Relaxed crystal structures

NaLiSn2N2 (Cm), relaxed in r2SCAN+rVV10:
{"group": "Im", "cell": {"a": 5.674, "b": 3.28, "c": 10.567, "beta": 90.56}, "sites": [["Li", "2a", 0, 0, 0.309], ["Na", "2a", 0.0035, 0, 0.8431], ["Sn", "2a", 0.3322, 0, 0.0971], ["Sn", "2a", 0.3293, 0, 0.5925], ["N", "2a", 0.6717, 0, 0.1986], ["N", "2a", 0.6596, 0, 0.7031]]}

SnONH (R3m), relaxed in r2SCAN+rVV10:
{"group": "R3m", "cell": {"a": 3.243, "c": 14.906}, "sites": [["Sn", "3a", 0, 0, 0], ["N", "3a", 0, 0, 0.3999], ["H", "3a", 0, 0, 0.4692], ["O", "3a", 0, 0, 0.5944]]}
